Relaxed structures from a DFT study of P on N's site at the I2 stacking fault on (0001) in AlN (P63mc)

They can include metastable forms and reference structures, such as a clean host or a free molecule. Learned potentials proposed many of the starting structures, and made any amorphous part.

A guest at one site (Al120N119P), relaxed in r2SCAN:
240
Lattice="9.3213 -5.3817 0 0 10.7633 0 -1.5536 -0.8969 24.9637" pbc="T T T"
N 4.661 -2.69 1.855
N 7.769 -2.691 1.861
N 0.001 0 1.864
N 3.107 -0.001 1.861
N 6.215 0 1.856
N 1.553 2.691 1.861
N 4.661 2.691 1.855
N 7.767 2.692 1.861
N 0 5.382 1.855
N 3.107 5.382 1.856
N 6.215 5.381 1.861
N 1.555 8.074 1.861
Al 6.213 -3.586 2.448
Al 4.663 -0.898 2.45
Al 7.768 -0.894 2.45
Al 3.109 1.795 2.448
Al 6.212 1.793 2.45
Al 1.554 4.487 2.45
Al 4.659 4.484 2.45
Al 0 7.174 2.448
Al 3.11 7.175 2.45
Al 1.554 -0.897 2.456
Al 0 1.794 2.456
Al 7.768 4.485 2.456
N 6.211 -3.585 4.338
N 4.665 -0.899 4.342
N 7.768 -0.893 4.342
N 3.111 1.796 4.339
N 6.211 1.792 4.342
N 1.554 4.489 4.342
N 4.657 4.483 4.342
N 0 7.171 4.338
N 3.111 7.174 4.342
N 1.554 -0.897 4.354
N 0 1.794 4.354
N 7.768 4.485 4.354
Al 4.66 -2.69 4.941
Al 7.76 -2.685 4.929
Al 0 0 4.946
Al 3.117 0.005 4.929
Al 6.215 0 4.941
Al 1.562 2.697 4.929
Al 4.662 2.692 4.941
Al 7.767 2.681 4.929
Al 0 5.381 4.941
Al 3.108 5.382 4.941
Al 6.206 5.386 4.929
Al 1.555 8.063 4.929
N 4.659 -2.689 6.837
N 7.753 -2.68 6.817
N 3.124 0.008 6.817
N 6.215 0 6.836
N 1.569 2.701 6.817
N 4.663 2.692 6.837
N 7.767 2.673 6.817
N 0 5.379 6.837
N 3.108 5.382 6.836
N 6.198 5.389 6.817
N 1.556 8.055 6.817
N 0 0 6.861
Al 6.213 -3.587 7.431
Al 1.591 -0.918 7.38
Al 4.665 -0.897 7.435
Al 7.766 -0.893 7.435
Al 0 1.837 7.38
Al 3.109 1.795 7.432
Al 6.213 1.79 7.435
Al 1.556 4.488 7.435
Al 4.657 4.485 7.435
Al 7.731 4.464 7.38
Al 0 7.173 7.431
Al 3.11 7.172 7.435
N 6.218 -3.589 9.333
N 1.603 -0.925 9.257
N 4.666 -0.899 9.331
N 7.767 -0.892 9.331
N 0 1.85 9.257
N 3.105 1.792 9.333
N 6.211 1.791 9.331
N 1.555 4.49 9.331
N 4.656 4.483 9.331
N 7.72 4.457 9.257
N 0.001 7.179 9.333
N 3.112 7.172 9.331
Al 0 0 9.593
Al 4.661 -2.691 9.931
Al 7.767 -2.687 9.932
Al 3.112 0 9.932
Al 6.215 0 9.929
Al 1.556 2.695 9.932
Al 4.661 2.691 9.931
Al 7.766 2.687 9.931
Al 0 5.382 9.931
Al 3.108 5.382 9.929
Al 6.21 5.381 9.932
Al 1.557 8.069 9.931
N 4.648 -2.683 11.845
P 0.001 0 11.809
N 6.215 0 11.839
N 4.674 2.698 11.845
N 0 5.367 11.845
N 3.108 5.382 11.839
N 7.72 -2.622 11.85
N 3.191 0.008 11.85
N 7.733 2.615 11.85
N 1.602 2.759 11.85
N 6.131 5.389 11.85
N 1.589 7.997 11.85
Al 3.098 -1.789 12.458
Al 6.175 -1.76 12.459
Al 7.759 0.846 12.459
Al 4.71 0.914 12.459
Al 0 3.577 12.458
Al 3.147 3.622 12.459
Al 6.224 3.593 12.458
Al 1.564 6.227 12.459
Al 4.612 6.296 12.459
Al 7.542 -4.354 12.55
Al 1.78 1.027 12.55
Al 0 8.709 12.55
N 7.719 -4.456 14.438
N 3.1 -1.789 14.368
N 6.196 -1.787 14.374
N 1.603 0.925 14.438
N 4.676 0.91 14.374
N 7.772 0.878 14.374
N 0 3.579 14.368
N 3.126 3.594 14.374
N 6.223 3.592 14.368
N 1.551 6.259 14.374
N 4.646 6.291 14.374
N 0 8.913 14.438
Al 6.176 -3.565 15.023
Al 1.552 -0.896 14.98
Al 4.651 -0.885 14.981
Al 7.763 -0.912 14.981
Al 0 1.792 14.98
Al 3.146 1.816 15.023
Al 6.23 1.797 14.981
Al 1.559 4.47 14.981
Al 4.672 4.497 14.981
Al 7.77 4.486 14.98
Al 0 7.131 15.023
Al 3.092 7.179 14.981
N 6.198 -3.578 16.904
N 1.553 -0.897 16.878
N 4.657 -0.891 16.878
N 7.766 -0.903 16.878
N 0 1.793 16.878
N 3.124 1.804 16.904
N 6.222 1.795 16.878
N 1.557 4.478 16.878
N 4.665 4.49 16.877
N 7.769 4.485 16.878
N 0 7.157 16.904
N 3.101 7.177 16.878
Al 7.765 -4.483 17.466
Al 3.104 -1.792 17.472
Al 6.208 -1.787 17.481
Al 1.557 0.899 17.466
Al 4.67 0.899 17.481
Al 7.765 0.888 17.481
Al 0 3.584 17.472
Al 3.114 3.595 17.481
Al 6.218 3.59 17.472
Al 1.557 6.27 17.481
Al 4.652 6.281 17.481
Al 0 8.966 17.466
N 7.767 -4.484 19.363
N 3.108 -1.794 19.367
N 6.213 -1.79 19.372
N 1.555 0.898 19.363
N 4.665 0.897 19.372
N 7.766 0.894 19.372
N 0 3.588 19.367
N 3.109 3.591 19.372
N 6.214 3.588 19.366
N 1.556 6.276 19.372
N 4.657 6.278 19.372
N 0 8.969 19.363
Al 6.214 -3.588 19.957
Al 1.553 -0.896 19.956
Al 4.66 -0.896 19.963
Al 7.768 -0.898 19.964
Al 0 1.793 19.956
Al 3.108 1.794 19.957
Al 6.216 1.795 19.964
Al 1.554 4.484 19.963
Al 4.662 4.485 19.964
Al 7.769 4.486 19.956
Al 0 7.176 19.957
Al 3.107 7.177 19.964
N 6.215 -3.588 21.852
N 1.553 -0.897 21.85
N 4.66 -0.897 21.855
N 7.768 -0.897 21.856
N 0 1.794 21.85
N 3.107 1.794 21.852
N 6.215 1.795 21.856
N 1.553 4.484 21.855
N 4.662 4.485 21.856
N 7.768 4.485 21.851
N 0 7.176 21.852
N 3.107 7.176 21.856
Al 7.768 -4.485 22.444
Al 3.106 -1.793 22.445
Al 6.214 -1.795 22.445
Al 1.553 0.897 22.443
Al 4.661 0.898 22.445
Al 7.769 0.898 22.446
Al 0 3.586 22.445
Al 3.108 3.588 22.445
Al 6.216 3.589 22.447
Al 1.553 6.279 22.445
Al 4.662 6.279 22.446
Al 0 8.97 22.444
N 7.768 -4.485 24.338
N 3.106 -1.793 24.338
N 6.214 -1.795 24.338
N 1.553 0.897 24.337
N 4.662 0.898 24.338
N 7.768 0.898 24.339
N 0 3.587 24.338
N 3.108 3.588 24.338
N 6.216 3.589 24.34
N 1.553 6.279 24.338
N 4.662 6.279 24.339
N 0 8.97 24.338
Al 6.215 -3.588 24.931
Al 1.553 -0.897 24.931
Al 4.661 -0.897 24.928
Al 7.768 -0.897 24.928
Al 0 1.794 24.931
Al 3.108 1.794 24.928
Al 6.214 1.795 24.931
Al 1.554 4.485 24.928
Al 4.661 4.485 24.931
Al 7.769 4.485 24.932
Al 0.001 7.177 24.931
Al 3.107 7.176 24.928

A guest at one site (Al120N119P), relaxed in r2SCAN:
240
Lattice="9.3213 -5.3817 0 0 10.7633 0 -1.5536 -0.8969 24.9637" pbc="T T T"
N 4.661 -2.69 1.865
N 7.769 -2.691 1.866
N 0.001 0.001 1.866
N 3.108 0.001 1.866
N 6.214 0 1.864
N 1.555 2.691 1.866
N 4.66 2.691 1.864
N 7.768 2.691 1.865
N 0.001 5.382 1.865
N 3.107 5.382 1.864
N 6.214 5.382 1.865
N 1.554 8.074 1.866
Al 6.215 -3.588 2.456
Al 1.554 -0.896 2.458
Al 4.662 -0.896 2.458
Al 7.768 -0.897 2.455
Al 0.001 1.794 2.458
Al 3.108 1.794 2.458
Al 6.214 1.794 2.456
Al 1.554 4.485 2.458
Al 4.661 4.485 2.456
Al 7.768 4.485 2.457
Al 0.001 7.176 2.456
Al 3.108 7.176 2.455
N 6.215 -3.588 4.348
N 7.769 -0.897 4.348
N 6.214 1.794 4.348
N 4.661 4.485 4.348
N 0 7.176 4.348
N 3.108 7.176 4.348
N 1.554 -0.897 4.352
N 4.662 -0.897 4.351
N 0 1.794 4.352
N 3.108 1.794 4.352
N 1.554 4.486 4.351
N 7.767 4.484 4.351
Al 4.662 -2.693 4.941
Al 7.766 -2.689 4.942
Al -0.001 0 4.941
Al 3.109 0 4.942
Al 6.217 0.001 4.941
Al 1.554 2.693 4.942
Al 4.663 2.692 4.942
Al 7.768 2.689 4.941
Al -0.001 5.384 4.941
Al 3.11 5.384 4.941
Al 6.212 5.383 4.941
Al 1.554 8.07 4.942
N 4.663 -2.696 6.833
N 7.765 -2.689 6.835
N -0.003 -0.002 6.836
N 3.111 -0.002 6.836
N 6.22 0.001 6.833
N 1.554 2.695 6.836
N 4.664 2.693 6.835
N 7.767 2.686 6.833
N -0.003 5.386 6.833
N 3.111 5.386 6.833
N 6.21 5.383 6.833
N 1.554 8.069 6.835
Al 6.216 -3.59 7.433
Al 1.554 -0.901 7.419
Al 4.672 -0.903 7.416
Al 7.771 -0.896 7.433
Al -0.003 1.796 7.419
Al 3.111 1.796 7.42
Al 6.214 1.792 7.433
Al 1.554 4.497 7.416
Al 4.659 4.485 7.433
Al 7.758 4.479 7.416
Al -0.001 7.177 7.433
Al 3.109 7.177 7.433
N 6.22 -3.593 9.33
N 1.554 -0.898 9.312
N 4.684 -0.91 9.303
N 7.776 -0.898 9.33
N 0 1.794 9.312
N 3.109 1.794 9.312
N 6.21 1.789 9.33
N 1.554 4.511 9.303
N 4.654 4.483 9.33
N 7.746 4.472 9.303
N -0.001 7.183 9.33
N 3.11 7.183 9.33
Al 4.669 -2.693 9.925
Al 7.772 -2.693 9.928
Al -0.027 -0.016 9.865
Al 3.136 -0.016 9.865
Al 6.22 -0.005 9.925
Al 1.554 2.723 9.865
Al 4.658 2.689 9.928
Al 7.761 2.689 9.925
Al 0.003 5.389 9.925
Al 3.106 5.389 9.925
Al 6.21 5.376 9.925
Al 1.554 8.077 9.928
N 4.669 -2.692 11.834
N 7.773 -2.693 11.841
N -0.04 -0.024 11.757
N 3.149 -0.024 11.757
N 6.22 -0.006 11.835
N 1.554 2.738 11.757
N 4.657 2.689 11.841
N 7.761 2.69 11.834
N 0.003 5.389 11.834
N 3.105 5.389 11.835
N 6.21 5.376 11.834
N 1.554 8.077 11.841
Al 1.554 0.897 12.147
Al 7.765 -4.487 12.443
Al 3.112 -1.796 12.443
Al 4.666 0.894 12.443
Al 7.769 0.897 12.441
Al 0.001 3.593 12.443
Al 3.108 3.593 12.443
Al 4.662 6.279 12.441
Al -0.003 8.968 12.443
Al 6.217 -1.795 12.451
Al 6.213 3.587 12.451
Al 1.554 6.281 12.451
P 1.554 0.897 14.345
N 7.769 0.897 14.349
N 4.662 6.279 14.349
N 7.685 -4.48 14.362
N 3.146 -1.868 14.362
N 6.204 -1.787 14.367
N 4.745 0.902 14.362
N 6.227 3.595 14.367
N -0.045 3.658 14.362
N 3.154 3.658 14.362
N 1.554 6.266 14.367
N -0.037 8.895 14.362
Al 6.165 -3.575 14.974
Al 4.651 -0.891 14.98
Al 7.732 -0.859 14.974
Al 6.266 1.807 14.974
Al 1.554 4.473 14.98
Al 4.698 4.522 14.974
Al 7.779 4.491 14.98
Al -0.013 7.126 14.974
Al 3.122 7.126 14.974
Al 1.554 -1.167 15.059
Al -0.234 1.93 15.059
Al 3.342 1.93 15.059
N 6.202 -3.583 16.876
N 1.554 -0.958 16.931
N 4.656 -0.893 16.881
N 7.758 -0.888 16.876
N -0.052 1.825 16.931
N 3.161 1.825 16.931
N 6.228 1.799 16.876
N 1.554 4.479 16.881
N 4.672 4.494 16.876
N 7.774 4.488 16.881
N -0.001 7.163 16.876
N 3.11 7.163 16.876
Al 1.554 0.897 17.404
Al 7.744 -4.488 17.5
Al 3.123 -1.813 17.5
Al 6.212 -1.791 17.474
Al 4.686 0.894 17.5
Al 7.769 0.897 17.482
Al -0.008 3.611 17.5
Al 3.117 3.611 17.5
Al 6.219 3.59 17.474
Al 1.554 6.275 17.474
Al 4.662 6.279 17.482
Al -0.014 8.951 17.5
N 1.554 0.897 19.332
N 7.758 -4.49 19.386
N 3.118 -1.8 19.386
N 6.217 -1.795 19.371
N 4.672 0.892 19.386
N 7.769 0.897 19.375
N 0 3.6 19.386
N 3.109 3.6 19.386
N 6.213 3.587 19.371
N 1.554 6.281 19.371
N 4.661 6.279 19.375
N -0.009 8.963 19.386
Al 1.554 -0.892 19.947
Al 0.005 1.792 19.947
Al 3.104 1.792 19.947
Al 6.212 -3.585 19.973
Al 4.667 -0.9 19.975
Al 7.765 -0.895 19.973
Al 6.218 1.796 19.973
Al 1.554 4.491 19.975
Al 4.665 4.487 19.973
Al 7.763 4.482 19.975
Al 0.001 7.172 19.973
Al 3.108 7.172 19.973
N 1.554 -0.894 21.848
N 0.002 1.793 21.848
N 3.106 1.793 21.848
N 6.213 -3.586 21.864
N 4.663 -0.897 21.865
N 7.766 -0.896 21.864
N 6.217 1.796 21.864
N 1.554 4.487 21.865
N 4.664 4.486 21.864
N 7.767 4.484 21.865
N 0.001 7.174 21.864
N 3.107 7.174 21.864
Al 7.771 -4.483 22.448
Al 3.105 -1.792 22.448
Al 1.554 0.897 22.445
Al 4.659 0.899 22.448
Al 0 3.586 22.448
Al 3.108 3.586 22.448
Al 0.003 8.971 22.448
Al 6.214 -1.793 22.458
Al 7.768 0.897 22.456
Al 6.215 3.589 22.458
Al 1.554 6.279 22.458
Al 4.661 6.279 22.456
N 7.77 -4.484 24.343
N 3.106 -1.793 24.342
N 6.215 -1.793 24.348
N 1.554 0.897 24.34
N 4.66 0.898 24.342
N 7.768 0.897 24.348
N 0 3.587 24.342
N 3.108 3.587 24.342
N 6.215 3.588 24.348
N 1.554 6.279 24.348
N 4.661 6.279 24.348
N 0.002 8.971 24.343
Al 3.108 -3.586 24.937
Al 6.216 -3.588 24.937
Al -1.552 -0.896 24.936
Al 1.554 -0.896 24.936
Al 4.66 -0.896 24.935
Al 0.001 1.794 24.936
Al 3.107 1.794 24.935
Al 6.214 1.794 24.937
Al -1.552 4.485 24.937
Al 1.554 4.484 24.935
Al 4.66 4.484 24.937
Al 0.001 7.177 24.937

A guest at one site (Al120N119P), relaxed in r2SCAN:
240
Lattice="9.3213 -5.3817 0 0 10.7633 0 -1.5536 -0.8969 24.9637" pbc="T T T"
N 4.661 -2.697 1.849
N 7.764 -2.689 1.849
N -0.003 -0.003 1.845
N 6.218 -0.003 1.845
N 7.772 2.693 1.849
N -0.004 5.383 1.849
N 3.108 5.385 1.845
N 6.219 5.383 1.849
N 1.554 8.067 1.849
N 3.108 -0.002 1.859
N 1.553 2.691 1.859
N 4.662 2.691 1.859
Al 6.215 -3.589 2.449
Al 1.545 -0.904 2.435
Al 4.67 -0.904 2.436
Al 7.768 -0.898 2.449
Al -0.009 1.789 2.435
Al 3.108 1.793 2.448
Al 6.224 1.789 2.435
Al 1.553 4.495 2.436
Al 4.662 4.495 2.435
Al 7.768 4.484 2.45
Al 0.001 7.175 2.449
Al 3.108 7.175 2.449
N 6.215 -3.589 4.343
N 1.539 -0.909 4.323
N 4.676 -0.909 4.323
N 7.768 -0.897 4.346
N -0.017 1.786 4.323
N 6.232 1.786 4.323
N 1.552 4.503 4.323
N 4.663 4.503 4.323
N 7.769 4.484 4.346
N 0.001 7.175 4.343
N 3.108 7.174 4.346
N 3.108 1.793 4.356
Al 4.663 -2.696 4.941
Al 7.764 -2.69 4.941
Al 0.002 0 4.942
Al 3.108 -0.04 4.881
Al 6.213 0 4.942
Al 1.52 2.71 4.881
Al 4.695 2.71 4.881
Al 7.773 2.691 4.941
Al -0.003 5.384 4.941
Al 3.108 5.379 4.942
Al 6.218 5.384 4.941
Al 1.553 8.067 4.941
N 4.659 -2.701 6.837
N 7.761 -2.685 6.837
N 3.108 -0.053 6.752
N 0.013 0.007 6.847
N 6.202 0.007 6.847
N 1.509 2.716 6.752
N 4.707 2.716 6.752
N 7.776 2.697 6.837
N -0.009 5.384 6.837
N 3.108 5.366 6.847
N 6.224 5.384 6.837
N 1.556 8.062 6.837
Al 3.108 1.793 7.109
Al 6.215 -3.588 7.434
Al 1.566 -0.906 7.436
Al 4.65 -0.906 7.436
Al 7.759 -0.892 7.437
Al -0.001 1.807 7.436
Al 6.216 1.807 7.436
Al 1.541 4.478 7.436
Al 4.674 4.478 7.436
Al 7.778 4.489 7.437
Al 0.001 7.175 7.434
Al 3.108 7.164 7.437
N 6.215 -3.589 9.334
N 1.53 -0.976 9.344
N 4.685 -0.976 9.344
N 7.747 -0.886 9.34
N -0.08 1.812 9.344
P 3.108 1.793 9.325
N 6.295 1.812 9.344
N 1.498 4.544 9.344
N 4.717 4.544 9.344
N 7.789 4.496 9.34
N 0 7.175 9.334
N 3.108 7.151 9.34
Al 4.667 -2.746 9.942
Al 7.718 -2.669 9.942
Al 0.02 0.011 9.933
Al 6.195 0.011 9.933
Al 7.819 2.712 9.943
Al -0.044 5.414 9.942
Al 3.108 5.358 9.933
Al 6.259 5.414 9.943
Al 1.548 8.017 9.942
Al 3.108 -0.262 10.053
Al 1.328 2.821 10.053
Al 4.888 2.821 10.053
N 0.013 0.006 11.848
N 6.202 0.006 11.848
N 3.108 5.367 11.848
N 4.657 -2.712 11.859
N 7.753 -2.677 11.859
N 3.108 -0.059 11.935
N 1.503 2.719 11.935
N 4.712 2.719 11.935
N 7.784 2.704 11.859
N -0.02 5.387 11.859
N 6.235 5.387 11.859
N 1.559 8.051 11.859
Al 7.782 -4.473 12.463
Al 3.108 -1.843 12.514
Al 6.197 -1.789 12.463
Al 1.556 0.897 12.474
Al 4.66 0.897 12.474
Al 7.755 0.908 12.463
Al -0.041 3.611 12.514
Al 3.108 3.585 12.474
Al 6.256 3.611 12.514
Al 1.55 6.26 12.463
Al 4.665 6.26 12.463
Al 0.018 8.974 12.463
N 7.775 -4.48 14.372
N 3.108 -1.815 14.405
N 6.207 -1.792 14.372
N 1.554 0.896 14.385
N 4.661 0.896 14.385
N 7.762 0.901 14.372
N -0.017 3.597 14.405
N 3.108 3.587 14.385
N 6.232 3.597 14.405
N 1.553 6.27 14.372
N 4.662 6.27 14.372
N 0.008 8.972 14.372
Al 6.215 -3.589 14.975
Al 1.558 -0.898 14.987
Al 4.657 -0.898 14.988
Al 7.753 -0.889 14.991
Al 0.002 1.797 14.987
Al 3.108 1.793 14.988
Al 6.213 1.797 14.988
Al 1.552 4.481 14.988
Al 4.663 4.481 14.988
Al 7.784 4.493 14.991
Al 0.001 7.175 14.975
Al 3.108 7.157 14.991
N 6.215 -3.589 16.871
N 1.555 -0.898 16.879
N 4.66 -0.898 16.879
N 7.762 -0.894 16.881
N 0.001 1.794 16.879
N 3.108 1.793 16.88
N 6.215 1.794 16.879
N 1.553 4.484 16.879
N 4.662 4.484 16.879
N 7.775 4.488 16.881
N 0.001 7.175 16.871
N 3.108 7.168 16.881
Al 7.769 -4.483 17.471
Al 3.107 -1.798 17.467
Al 6.212 -1.795 17.471
Al 1.554 0.896 17.47
Al 4.661 0.896 17.47
Al 7.768 0.899 17.47
Al -0.002 3.588 17.467
Al 3.108 3.587 17.47
Al 6.218 3.589 17.467
Al 1.552 6.276 17.471
Al 4.663 6.276 17.47
Al 0.003 8.968 17.471
N 7.768 -4.484 19.363
N 3.107 -1.795 19.361
N 6.214 -1.796 19.363
N 1.554 0.896 19.363
N 4.661 0.896 19.363
N 7.769 0.897 19.362
N 0 3.587 19.361
N 3.107 3.587 19.363
N 6.216 3.588 19.361
N 1.553 6.278 19.363
N 4.662 6.278 19.362
N 0.001 8.968 19.363
Al 6.215 -3.589 19.955
Al 1.555 -0.898 19.954
Al 4.66 -0.898 19.954
Al 7.768 -0.897 19.952
Al 0.001 1.794 19.954
Al 3.107 1.793 19.954
Al 6.215 1.794 19.953
Al 1.553 4.483 19.954
Al 4.661 4.484 19.953
Al 7.769 4.484 19.953
Al 0 7.175 19.955
Al 3.108 7.175 19.952
N 6.215 -3.589 21.846
N 1.554 -0.897 21.847
N 4.66 -0.898 21.847
N 7.769 -0.898 21.845
N 0.001 1.793 21.847
N 3.107 1.793 21.847
N 6.214 1.793 21.845
N 1.554 4.483 21.847
N 4.661 4.484 21.845
N 7.769 4.484 21.846
N 0 7.175 21.846
N 3.108 7.175 21.845
Al 7.769 -4.485 22.439
Al 3.107 -1.795 22.439
Al 6.215 -1.795 22.436
Al 1.554 0.896 22.44
Al 4.661 0.897 22.438
Al 7.768 0.896 22.436
Al 0 3.587 22.439
Al 3.108 3.587 22.438
Al 6.215 3.587 22.436
Al 1.554 6.278 22.436
Al 4.661 6.278 22.436
Al 0.001 8.969 22.439
N 7.768 -4.485 24.332
N 3.107 -1.795 24.332
N 6.215 -1.795 24.327
N 1.554 0.896 24.335
N 4.661 0.897 24.332
N 7.768 0.896 24.328
N 0 3.587 24.332
N 3.108 3.587 24.332
N 6.214 3.587 24.326
N 1.554 6.278 24.327
N 4.661 6.278 24.328
N 0.001 8.968 24.332
Al 6.213 -3.587 24.921
Al 1.554 -0.898 24.926
Al 4.663 -0.899 24.919
Al 7.766 -0.897 24.921
Al 0 1.793 24.926
Al 3.108 1.793 24.926
Al 6.217 1.795 24.921
Al 1.554 4.486 24.919
Al 4.664 4.485 24.921
Al 7.767 4.483 24.919
Al 0.001 7.172 24.921
Al 3.107 7.172 24.921

A guest at one site (Al120N119P), relaxed in r2SCAN:
240
Lattice="9.3213 -5.3817 0 0 10.7633 0 -1.5536 -0.8969 24.9637" pbc="T T T"
N 4.661 -2.691 1.877
N 7.768 -2.691 1.876
N 0 0 1.877
N 3.107 0.001 1.871
N 6.215 0.001 1.871
N 1.554 2.69 1.871
N 4.661 2.691 1.868
N 7.767 2.69 1.87
N 0 5.381 1.877
N 3.108 5.381 1.871
N 6.213 5.381 1.87
N 1.554 8.072 1.876
Al 6.214 -3.589 2.465
Al 1.554 -0.897 2.466
Al 4.661 -0.896 2.463
Al 7.767 -0.897 2.466
Al 0.001 1.794 2.466
Al 3.108 1.794 2.463
Al 6.214 1.794 2.463
Al 1.555 4.484 2.463
Al 4.661 4.484 2.463
Al 7.766 4.484 2.463
Al -0.001 7.176 2.465
Al 3.107 7.175 2.466
N 6.214 -3.589 4.356
N 1.554 -0.897 4.358
N 4.661 -0.897 4.356
N 7.768 -0.897 4.357
N 0 1.794 4.358
N 3.108 1.794 4.356
N 6.214 1.794 4.356
N 1.554 4.485 4.356
N 4.661 4.485 4.356
N 7.767 4.484 4.356
N 0 7.176 4.356
N 3.107 7.175 4.357
Al 4.662 -2.691 4.948
Al 7.767 -2.691 4.948
Al -0.001 -0.001 4.948
Al 3.108 0 4.948
Al 6.215 0 4.949
Al 1.554 2.691 4.948
Al 4.661 2.691 4.947
Al 7.768 2.69 4.948
Al 0 5.382 4.948
Al 3.107 5.382 4.949
Al 6.214 5.382 4.948
Al 1.553 8.072 4.948
N 4.662 -2.691 6.84
N 7.767 -2.692 6.84
N -0.002 -0.002 6.841
N 3.107 -0.001 6.84
N 6.217 -0.001 6.841
N 1.553 2.691 6.84
N 4.662 2.691 6.839
N 7.769 2.689 6.84
N 0.001 5.383 6.84
N 3.107 5.384 6.841
N 6.214 5.383 6.84
N 1.552 8.072 6.84
Al 6.214 -3.588 7.438
Al 1.552 -0.898 7.43
Al 4.662 -0.898 7.43
Al 7.772 -0.899 7.432
Al -0.002 1.793 7.43
Al 3.107 1.794 7.427
Al 6.216 1.793 7.431
Al 1.553 4.487 7.43
Al 4.661 4.486 7.431
Al 7.764 4.482 7.432
Al 0 7.175 7.438
Al 3.107 7.18 7.432
N 6.214 -3.588 9.334
N 1.55 -0.897 9.322
N 4.665 -0.897 9.322
N 7.778 -0.903 9.324
N -0.002 1.791 9.322
N 3.107 1.794 9.318
N 6.216 1.791 9.322
N 1.555 4.488 9.322
N 4.659 4.488 9.322
N 7.758 4.479 9.324
N 0 7.175 9.334
N 3.107 7.187 9.324
Al 4.661 -2.686 9.927
Al 7.771 -2.694 9.927
Al -0.011 -0.006 9.906
Al 3.107 -0.002 9.905
Al 6.225 -0.006 9.906
Al 1.552 2.692 9.905
Al 4.662 2.692 9.905
Al 7.764 2.688 9.927
Al 0.004 5.38 9.927
Al 3.107 5.394 9.906
Al 6.21 5.38 9.927
Al 1.553 8.077 9.927
N 4.662 -2.682 11.836
N 7.775 -2.697 11.836
N -0.023 -0.013 11.804
N 3.107 0 11.807
N 6.237 -0.013 11.804
N 1.554 2.691 11.807
N 4.661 2.691 11.808
N 7.761 2.685 11.837
N 0.009 5.378 11.836
N 3.107 5.408 11.804
N 6.206 5.378 11.837
N 1.552 8.082 11.836
Al 7.762 -4.492 12.44
Al 3.107 -1.785 12.445
Al 6.224 -1.795 12.44
Al 1.527 0.881 12.377
Al 4.687 0.881 12.377
Al 7.774 0.889 12.44
Al 0.008 3.583 12.445
Al 3.107 3.619 12.377
Al 6.206 3.583 12.445
Al 1.557 6.287 12.44
Al 4.657 6.287 12.44
Al -0.009 8.968 12.44
N 7.761 -4.495 14.349
N 6.227 -1.795 14.349
N 1.514 0.874 14.261
N 4.7 0.874 14.261
N 7.775 0.887 14.349
N 3.107 3.633 14.261
N 1.559 6.29 14.349
N 4.656 6.29 14.349
N -0.012 8.968 14.349
N 3.107 -1.778 14.361
N 0.014 3.58 14.361
N 6.201 3.58 14.361
Al 3.107 1.794 14.665
Al 6.214 -3.588 14.953
Al 1.541 -0.891 14.956
Al 4.673 -0.891 14.956
Al 7.78 -0.904 14.965
Al -0.001 1.78 14.956
Al 6.216 1.78 14.956
Al 1.565 4.493 14.956
Al 4.649 4.493 14.956
Al 7.756 4.478 14.965
Al 0 7.176 14.953
Al 3.107 7.189 14.965
N 6.214 -3.588 16.851
N 1.499 -0.958 16.863
N 4.715 -0.958 16.863
N 7.787 -0.908 16.869
N -0.08 1.777 16.863
P 3.107 1.794 16.864
N 6.295 1.777 16.863
N 7.748 4.473 16.869
N 1.528 4.563 16.863
N 4.686 4.563 16.863
N 0 7.176 16.851
N 3.107 7.198 16.869
Al 7.716 -4.502 17.464
Al 3.107 -1.77 17.463
Al 6.255 -1.83 17.464
Al 7.82 0.88 17.464
Al 0.02 3.576 17.463
Al 6.194 3.576 17.463
Al 1.543 6.332 17.464
Al 4.672 6.332 17.464
Al -0.041 8.933 17.464
Al 1.32 0.762 17.568
Al 4.894 0.762 17.568
Al 3.107 3.858 17.568
N 7.755 -4.49 19.368
N 3.107 -1.785 19.369
N 6.225 -1.803 19.368
N 1.5 0.866 19.435
N 4.714 0.866 19.435
N 7.781 0.892 19.368
N 0.008 3.583 19.369
N 3.107 3.649 19.435
N 6.206 3.583 19.369
N 1.552 6.292 19.368
N 4.663 6.292 19.368
N -0.011 8.961 19.368
Al 3.107 1.794 19.908
Al 6.214 -3.588 19.974
Al 1.544 -0.922 19.995
Al 4.67 -0.922 19.995
Al 7.773 -0.9 19.965
Al -0.026 1.798 19.995
Al 6.241 1.798 19.995
Al 1.537 4.505 19.995
Al 4.678 4.505 19.995
Al 7.762 4.482 19.965
Al 0 7.176 19.974
Al 3.107 7.182 19.965
N 3.107 1.794 21.831
N 6.214 -3.588 21.867
N 1.553 -0.91 21.88
N 4.661 -0.91 21.88
N 7.766 -0.896 21.862
N -0.012 1.8 21.88
N 6.226 1.8 21.88
N 1.543 4.492 21.88
N 4.672 4.492 21.88
N 7.769 4.485 21.862
N 0 7.176 21.867
N 3.107 7.174 21.862
Al 1.557 0.899 22.441
Al 4.658 0.899 22.441
Al 3.107 3.584 22.441
Al 7.764 -4.487 22.466
Al 3.107 -1.801 22.469
Al 6.218 -1.796 22.466
Al 7.772 0.894 22.466
Al -0.006 3.591 22.469
Al 6.22 3.591 22.469
Al 1.554 6.283 22.466
Al 4.661 6.283 22.466
Al -0.004 8.967 22.466
N 1.555 0.898 24.341
N 4.659 0.898 24.341
N 3.107 3.586 24.341
N 7.766 -4.487 24.356
N 3.107 -1.796 24.358
N 6.217 -1.795 24.356
N 7.77 0.895 24.356
N -0.002 3.589 24.358
N 6.216 3.589 24.358
N 1.554 6.281 24.356
N 4.66 6.281 24.356
N -0.003 8.969 24.356
Al 6.214 -3.588 24.949
Al 1.553 -0.895 24.941
Al 4.661 -0.895 24.941
Al 0.002 1.792 24.941
Al 3.107 1.794 24.937
Al 6.213 1.792 24.941
Al 1.556 4.484 24.941
Al 4.658 4.484 24.941
Al 0 7.175 24.949
Al 3.107 -3.587 24.951
Al -1.553 4.484 24.951
Al 7.767 4.484 24.951
